Relaxed structures: Pmc21 AlGaN2(010) [wurtzite (10-10)] on 4H SiC(10-10)

2 cells of AlGaN2(010) on 1 of SiC(10-10), with [100] along [1-210]; the film is strained by −1.1% and −2.1% in the plane and +1.2% along its normal. The learned potential PET-MAD placed the film on the substrate, for up to three pairs of terminations. DFT then relaxed up to 6 Å on each side of the interface, with the rest of the substrate held and the rest of the film rigid, and the same atoms of each slab alone.

The interface (16 Al, 28 C, 16 Ga, 32 N and 28 Si atoms), relaxed in r2SCAN+rVV10:
120
Lattice="3.074 0 0 0 10.0628 0 0 0 53.76" pbc="T T F"
C 1.536 0.694 7.317
Si 1.536 2.399 7.378
C 3.072 3.258 7.936
Si 3.072 9.985 7.926
Si 3.072 5.066 8.232
C 3.071 8.194 8.163
Si 1.535 7.62 8.898
C 1.536 5.689 8.97
C 3.073 0.627 9.844
Si 0 2.467 9.879
Si 1.536 0.002 10.714
C 1.536 3.169 10.702
Si 1.537 5.047 10.774
C 1.536 8.179 10.751
C 3.073 5.664 11.619
Si 0 7.579 11.613
C 1.537 0.625 12.508
Si 1.537 2.516 12.508
Si 0 0.001 13.396
C 0 3.147 13.396
Si 0 5.033 13.396
C 0 8.178 13.396
C 1.537 5.656 14.283
Si 1.537 7.548 14.283
C 0 0.625 15.17
Si 0 2.516 15.17
Si 1.537 0.001 16.058
C 1.537 3.147 16.058
Si 1.537 5.033 16.058
C 1.537 8.178 16.058
C 0 5.656 16.945
Si 0 7.548 16.945
C 1.537 0.625 17.833
Si 1.537 2.516 17.833
Si 0 0.001 18.72
C 0 3.147 18.72
Si 0 5.033 18.72
C 0 8.178 18.72
C 1.537 5.656 19.607
Si 1.537 7.548 19.607
C 0.027 0.636 20.494
Si 0.032 2.52 20.556
Si 1.567 0.027 21.381
Si 1.525 5.025 21.36
C 1.498 8.198 21.354
C 1.582 3.147 21.5
C 3.052 5.653 22.188
Si 3.02 7.548 22.207
C 1.619 0.661 23.156
Si 1.658 2.526 23.37
C 2.941 8.197 23.942
Si 3.04 5.091 23.958
Si 0.08 10.057 24.009
C 0.182 3.198 24.335
C 1.482 5.747 24.725
Si 1.366 7.569 24.799
N 0.52 3.118 25.985
Ga 0.644 0.034 26.323
Ga 1.01 5.057 26.478
N 1.062 8.096 26.47
Al 2.139 2.504 27.034
N 2.174 0.668 27.341
Al 2.577 7.532 27.394
N 2.559 5.668 27.462
N 2.296 3.137 28.902
Al 2.307 0.031 29.099
N 2.432 8.213 29.107
Al 2.42 4.995 29.151
N 0.774 0.585 30.009
Ga 0.779 2.512 29.961
N 0.883 5.587 30.034
Ga 0.887 7.539 30.05
N 0.83 3.08 31.877
Ga 0.83 5.025 31.853
N 0.83 8.111 31.877
Ga 0.83 10.056 31.853
N 2.366 0.62 32.828
Al 2.367 2.5 32.779
N 2.366 5.652 32.828
Al 2.367 7.532 32.779
N 2.367 3.138 34.545
N 2.367 8.169 34.545
Al 2.366 5.017 34.594
Al 2.366 10.049 34.594
N 0.829 0.565 35.496
Ga 0.83 2.51 35.52
N 0.829 5.596 35.496
Ga 0.83 7.541 35.52
N 0.83 3.08 37.377
Ga 0.83 5.025 37.352
N 0.83 8.111 37.377
Ga 0.83 10.056 37.352
N 2.366 0.62 38.327
Al 2.367 2.5 38.279
N 2.366 5.652 38.327
Al 2.367 7.532 38.279
N 2.367 3.138 40.045
N 2.367 8.169 40.045
Al 2.366 5.017 40.094
Al 2.366 10.049 40.094
N 0.829 0.565 40.996
Ga 0.83 2.51 41.02
N 0.829 5.596 40.996
Ga 0.83 7.541 41.02
Ga 0.828 0.006 42.861
N 0.829 3.087 42.871
Ga 0.828 5.037 42.861
N 0.829 8.118 42.871
Al 2.366 2.49 43.73
Al 2.366 7.521 43.73
N 2.365 0.622 43.829
N 2.365 5.653 43.829
N 2.365 3.155 45.539
N 2.365 8.186 45.539
Al 2.366 5.024 45.666
Al 2.366 10.055 45.666
Ga 0.828 2.329 46.24
Ga 0.828 7.36 46.24
N 0.829 0.544 46.475
N 0.829 5.575 46.475

The strained slab of Pmc21 AlGaN2(010) [wurtzite (10-10)] alone (16 Al, 16 Ga and 32 N atoms), relaxed in r2SCAN+rVV10:
64
Lattice="3.074 0 0 0 10.0628 0 0 0 33.6" pbc="T T F"
N 0.828 3.093 6.76
N 0.828 8.124 6.76
Ga 0.828 4.878 6.981
Ga 0.828 9.909 6.981
Al 2.365 2.538 7.565
Al 2.365 7.569 7.565
N 2.365 0.666 7.694
N 2.365 5.697 7.694
N 2.365 3.16 9.411
N 2.365 8.191 9.411
Al 2.365 5.028 9.501
Al 2.365 10.059 9.501
N 0.828 0.587 10.367
Ga 0.828 2.536 10.373
N 0.828 5.619 10.367
Ga 0.828 7.568 10.373
Ga 0.829 0.009 12.216
N 0.829 3.095 12.241
Ga 0.829 5.04 12.216
N 0.829 8.127 12.241
Al 2.366 2.516 13.143
Al 2.366 7.547 13.143
N 2.365 0.636 13.191
N 2.365 5.667 13.191
N 2.366 3.153 14.909
N 2.366 8.185 14.909
Al 2.365 0.001 14.958
Al 2.365 5.033 14.958
N 0.828 0.58 15.86
Ga 0.829 2.525 15.884
N 0.828 5.612 15.86
Ga 0.829 7.557 15.884
Ga 0.829 0.009 17.716
N 0.829 3.095 17.741
Ga 0.829 5.04 17.716
N 0.829 8.127 17.741
Al 2.366 2.516 18.642
Al 2.366 7.547 18.642
N 2.365 0.636 18.691
N 2.365 5.667 18.691
N 2.366 3.153 20.409
N 2.366 8.185 20.409
Al 2.365 0.001 20.458
Al 2.365 5.033 20.458
N 0.828 0.58 21.359
Ga 0.829 2.525 21.383
N 0.828 5.612 21.359
Ga 0.829 7.557 21.383
Ga 0.828 0.021 23.225
N 0.828 3.102 23.235
Ga 0.828 5.053 23.225
N 0.828 8.133 23.235
Al 2.365 2.506 24.093
Al 2.365 7.537 24.093
N 2.365 0.637 24.193
N 2.365 5.669 24.193
N 2.364 3.17 25.903
N 2.364 8.201 25.903
Al 2.366 0.008 26.03
Al 2.366 5.04 26.03
Ga 0.827 2.344 26.604
Ga 0.827 7.376 26.604
N 0.828 0.559 26.839
N 0.828 5.591 26.839
